Relaxed point defects in PtGe2 (Pnnm)

Each is one defect in a periodic cell, named by the atoms that it adds and removes. Nearby atoms may have rearranged, and its site needn't be the most stable one. Unless it was free, the lattice is the bulk crystal's, which may come from another functional.

Ni in place of one Pt atom (Ge32NiPt15), relaxed in r2SCAN:
48
Lattice="-5.7629 -6.2267 5.9234 5.7629 -6.2267 5.9234 5.7629 6.2267 5.9234" pbc="T T T"
Ni 0 0 0
Ge -0.971 -2.325 2.973
Pt 0 0 2.988
Pt 2.899 -3.12 4.449
Ge 1.921 -0.789 4.437
Ge 3.858 0.797 4.437
Pt 2.899 3.127 4.449
Pt 0 -6.227 5.923
Ge 0.974 -3.902 5.923
Ge -0.978 -2.33 5.923
Ge 4.816 -2.342 5.923
Pt 0 0 5.923
Pt 5.763 0 5.923
Ge 4.809 3.998 5.923
Ge -3.93 -6.997 7.326
Ge 3.93 -5.456 7.326
Ge 1.932 -6.995 7.394
Ge -1.932 -5.458 7.394
Pt 2.899 -3.12 7.398
Ge 1.921 -0.789 7.41
Ge 3.858 0.797 7.41
Pt 2.899 3.127 7.398
Ge -0.976 -8.552 8.872
Pt 0 -6.227 8.868
Ge 0.976 -3.902 8.872
Ge 6.734 -3.902 8.897
Ge -0.971 -2.325 8.874
Ge 4.787 -2.325 8.898
Pt 0 0 8.859
Pt 5.763 0 8.902
Ge 6.739 2.325 8.898
Pt 2.864 -9.354 10.372
Ge 1.905 -7.024 10.36
Ge 3.842 -5.437 10.361
Pt 2.864 -3.107 10.372
Ge 1.833 -0.771 10.444
Ge 7.695 -0.769 10.377
Ge 3.831 0.769 10.377
Ge 9.692 0.771 10.444
Ge 0.954 -10.224 11.847
Ge 0.947 -3.885 11.847
Ge 6.741 -3.897 11.847
Ge 4.789 -2.324 11.847
Pt 2.864 -9.354 13.321
Ge 1.905 -7.024 13.333
Ge 3.842 -5.437 13.333
Pt 2.864 -3.107 13.321
Ge 6.734 -3.902 14.797

Ni in place of one Ge atom (Ge31NiPt16), relaxed in r2SCAN:
48
Lattice="-5.7629 -6.2267 5.9234 5.7629 -6.2267 5.9234 5.7629 6.2267 5.9234" pbc="T T T"
Ge -0.954 -2.324 2.943
Pt 0.014 0 2.88
Pt 2.873 -3.114 4.443
Ge 1.9 -0.786 4.431
Ge 3.838 0.783 4.444
Pt -2.799 -3.059 4.461
Pt 0.017 -6.225 5.925
Ge 0.986 -3.905 5.925
Ge 4.89 -2.424 5.926
Ge -0.92 -2.305 5.925
Ge 4.728 3.862 5.925
Ge -3.826 -6.994 7.373
Ge 1.885 -7.041 7.429
Ge 3.815 -5.452 7.405
Ge -1.894 -5.404 7.387
Pt -2.797 -3.058 7.39
Pt 2.872 -3.114 7.408
Ge 1.899 -0.786 7.419
Ge 3.837 0.783 7.407
Ge 6.704 -3.891 8.626
Ge -0.969 -8.533 8.897
Pt -0.003 -6.219 8.916
Ge 0.979 -3.906 8.898
Ge -0.953 -2.323 8.908
Ge 4.793 -2.306 8.878
Pt 5.76 0.008 8.859
Ge 6.742 2.321 8.876
Pt 0.015 0.001 8.972
Ge 3.894 -5.427 10.349
Pt 8.597 -3.137 10.322
Ge 7.648 -0.815 10.345
Ge 1.935 -6.998 10.373
Pt 2.9 -3.105 10.368
Ge 1.936 -0.768 10.401
Ge 3.869 0.822 10.387
Ge 9.578 0.775 10.369
Pt 0.014 -6.224 11.849
Pt 5.781 -6.204 11.846
Ge 0.985 -3.894 11.849
Ge 6.748 -3.897 11.848
Ge 4.814 -2.325 11.848
Pt 11.444 -0.042 11.85
Ni 0.946 -10.094 11.851
Ge 1.936 -6.997 13.325
Ge 3.896 -5.427 13.348
Pt 2.901 -3.104 13.33
Pt 8.598 -3.137 13.374
Ge 6.705 -3.891 15.07
